Relaxed structures from a DFT study of a regular O atom near the interface of amorphous HfO2 on amorphous InGa3Zn2O8

They can include metastable forms and reference structures, such as a clean host or a free molecule. Learned potentials proposed many of the starting structures, and made any amorphous part.

A reaction's end (Ga30HHf40In10O160Zn20, charge +1), relaxed in HSE06:
261
Lattice="11 0 0 0 11 0 0 0 25.96" pbc="T T T"
O 8.073 1.326 0.086
Ga 0.874 4.918 0.105
O 0.554 1.334 0.412
O 5.876 8.836 0.365
Zn 5.507 1.736 0.599
Ga 1.727 9.396 0.573
O 4.141 0.199 0.723
O 4.452 5.789 0.707
O 10.313 5.932 0.841
O 0.209 8.314 0.867
O 3.304 8.463 0.86
In 9.702 2.471 1.056
O 8.051 9.712 1.182
H 3.39 1.303 1.464
O 1.77 5.544 1.639
O 7.144 5.83 1.633
Zn 7.081 7.88 1.754
Zn 7.614 0.522 1.855
Ga 4.661 9.685 1.871
Zn 5.568 4.62 2.002
O 1.09 10.358 2.044
In 9.929 9.637 2.07
Ga 1.169 1.259 2.237
O 2.976 1.874 2.191
O 5.897 2.682 2.218
Ga 0.396 6.756 2.25
O 0.54 3.032 2.425
In 3.393 6.765 2.433
O 9.495 0.805 2.489
O 8.768 3.699 2.468
O 8.992 7.613 2.51
Zn 2.548 3.829 2.648
Ga 8.796 5.587 2.614
O 5.179 7.947 2.861
O 6.008 10.941 2.856
O 1.643 7.866 3.063
O 4.117 4.892 3.336
O 3.566 10.132 3.38
Zn 7.346 2.923 3.499
O 10.546 5.7 3.516
Zn 4.213 1.008 3.612
Ga 1.787 9.66 3.73
Ga 0.14 4.029 3.953
O 1.144 0.673 4.14
O 10.037 9.61 4.168
O 8.132 5.924 4.376
Ga 6.73 10.54 4.506
In 10.042 0.738 4.611
O 1.876 4.187 4.571
In 8.909 7.866 4.625
Ga 5.332 7.768 4.71
O 6.975 8.77 4.751
O 3.384 6.854 4.878
O 7.986 0.859 4.973
O 10.213 2.91 5.063
O 6.576 3.466 5.121
O 3.703 1.914 5.182
Ga 3.428 5.002 5.155
O 1.631 9.245 5.542
Ga 7.142 5.092 5.624
O 5.803 6.33 5.731
O 5.798 0.178 5.949
In 1.937 1.268 6.012
Zn 5.026 2.834 6.187
Ga 2.718 7.949 6.178
O 4.518 8.612 6.364
O 9.722 7.824 6.512
O 10.806 0.292 6.608
Zn 10.983 9.292 6.616
Ga 7.396 1.033 6.769
Ga 10.416 3.335 6.838
O 4.019 4.454 6.834
Ga 4.701 10.306 7.113
O 1.062 2.631 7.304
O 7.901 5.127 7.319
O 10.502 5.08 7.328
Zn 5.638 7.181 7.422
O 3 10.974 7.372
O 6.287 2.254 7.587
O 9.066 2.264 7.603
Ga 9.102 6.538 7.667
O 1.992 7.366 7.736
O 8.271 10.699 7.788
Ga 9.878 0.569 8.223
O 7.374 7.589 8.242
Zn 0.889 5.824 8.323
O 5.753 10.34 8.597
In 7.665 3.539 8.707
O 0.379 9.749 8.655
Ga 4.187 4.62 8.781
O 4.518 6.603 8.896
Ga 7.421 9.358 8.864
Ga 2.164 10.299 8.884
Zn 1.754 2.61 9.027
Zn 5.448 1.477 9.197
O 3.751 2.828 9.161
O 10.178 6.835 9.247
Ga 2.825 7.342 9.462
O 5.991 4.586 9.578
O 2.352 5.416 9.621
O 3.429 9.135 9.555
O 1.927 0.734 9.962
O 9.876 0.94 10.045
Ga 10.707 8.64 10.012
O 7.147 2.011 10.122
O 8.93 9.266 10.132
In 6.299 6.593 10.201
O 8.851 4.114 10.472
O 6.405 8.793 10.491
O 1.322 7.794 10.615
Ga 9.532 5.825 10.719
Ga 4.83 9.83 10.668
O 4.798 0.647 10.78
O 1.114 3.102 10.768
Ga 8.293 0.903 11.035
Zn 0.465 0.405 11.133
In 3.292 1.953 11.204
O 8.117 6.814 11.192
Ga 1.838 4.753 11.425
Zn 7.229 3.448 11.58
O 3.533 3.969 11.716
O 10.968 5.283 11.711
Ga 7.938 8.771 11.689
O 5.073 6.625 11.882
O 0.08 9.568 11.87
In 10.271 3.124 12.051
O 7.696 10.651 12.228
O 4.479 9.305 12.376
O 8.352 2.074 12.521
Ga 1.127 8.008 12.502
Ga 4.718 5.013 12.553
O 10.973 1.265 12.812
O 2.112 6.294 12.835
O 2.799 0.914 12.926
O 6.246 4.115 13.006
Zn 5.687 8.022 13.18
O 1.28 3.689 13.335
O 10.59 7.366 13.415
O 7.591 8.216 13.384
Zn 10.39 10.399 13.479
Zn 3.441 10.192 13.614
O 9.717 4.178 13.843
Hf 0.272 5.491 13.884
Hf 7.431 0.794 14.1
Hf 1.541 1.898 14.101
O 2.092 8.594 14.071
O 4.326 5.219 14.407
Zn 8.926 7.423 14.527
O 5.74 2.03 14.74
Hf 3.196 6.909 14.706
O 8.945 10.677 14.746
O 4.943 7.918 14.977
Hf 5.798 4.022 15.065
O 0.572 10.836 15.07
O 6.133 10.605 15.258
O 8.465 2.122 15.361
O 1.692 5.656 15.377
O 3.006 2.382 15.496
O 3.32 10.538 15.524
O 7.393 5.04 15.641
O 10.12 5.919 15.641
O 0.348 2.26 15.734
Hf 9.202 4.045 15.847
Hf 9.955 0.855 16.117
Hf 4.608 0.958 16.099
O 8.004 7.875 16.174
Hf 1.593 9.458 16.153
Hf 6.21 8.848 16.402
O 2.736 7.674 16.594
O 0.021 8.107 16.72
Hf 1.841 2.99 17.13
O 5.458 4.011 17.076
O 0.001 4.126 17.113
Hf 0.71 6.204 17.078
O 10.149 10.385 17.502
O 5.954 1.208 17.591
O 5.548 7.179 17.557
Hf 9.166 8.509 17.749
O 8.504 4.296 17.771
Hf 6.911 5.606 17.827
O 9.562 1.846 17.889
O 3.525 1.892 17.871
O 4.978 9.7 17.892
O 7.524 9.712 17.88
O 2.167 10.08 17.909
O 2.224 4.82 18.008
Hf 3.759 8.06 18.4
O 1.097 1.756 18.527
O 8.277 6.881 18.735
Hf 5.288 2.832 18.782
Hf 10.112 3.674 18.945
O 10.81 5.798 18.945
O 1.732 7.498 18.96
Hf 6.433 10.952 19.185
Hf 10.1 0.414 19.257
Hf 2.698 0.519 19.291
O 6.241 4.697 19.509
O 3.909 6.428 19.637
O 10.193 8.494 19.57
O 6.939 2.1 19.747
Hf 1.822 5.605 19.891
O 4.644 0.955 19.965
O 3.306 9.405 20.068
O 8.371 10.827 20.116
O 0.81 10.789 20.204
O 0.797 3.897 20.335
O 9.962 2.081 20.414
O 4.233 3.487 20.428
O 8.967 4.598 20.352
Hf 1.083 8.769 20.416
Hf 9.483 6.619 20.484
O 6.137 9.815 20.929
O 2.402 1.605 21.119
Hf 7.51 3.43 21.141
Hf 4.754 5.382 21.201
O 0.451 6.864 21.267
O 8.091 7.834 21.406
Hf 0.604 2.271 21.532
O 2.702 5.65 21.716
Hf 4.389 9.117 21.86
Hf 8.046 9.821 21.886
Hf 4.215 2.072 21.994
O 6.641 5.037 22.037
O 5.282 7.263 22.027
O 2.285 8.521 22.129
O 10.135 9.644 22.079
O 6.228 2.252 22.429
O 4.278 0.032 22.557
O 9.154 5.882 22.582
O 8.741 2.904 22.71
O 4.223 4.027 22.886
Hf 1.687 6.802 23.041
Hf 7.24 6.798 22.979
O 0.567 3.496 23.111
O 0.427 1.013 23.27
O 8.152 0.224 23.478
O 7.082 8.843 23.57
Hf 9.761 4.35 23.722
Hf 10.944 10.115 23.77
O 3.171 1.763 24.033
O 4.221 8.98 24.02
O 0.556 8.225 24.059
Hf 7.306 2.119 24.154
O 0.295 5.826 24.418
O 3.117 6.397 24.405
O 5.813 6.082 24.52
Hf 3.909 10.922 24.566
Hf 1.277 2.21 24.717
Hf 4.188 4.5 24.782
O 5.952 0.464 24.876
O 8.188 3.879 24.921
O 8.327 6.824 24.851
O 9.535 9.47 25.02
O 1.879 10.376 24.982
Hf 7.487 10.06 25.133
O 5.625 3.167 25.237
Hf 10.157 7.393 25.288
Hf 4.589 7.505 25.346
O 10.706 3.529 25.498
O 2.358 3.86 25.48
Zn 7.279 5.344 25.738
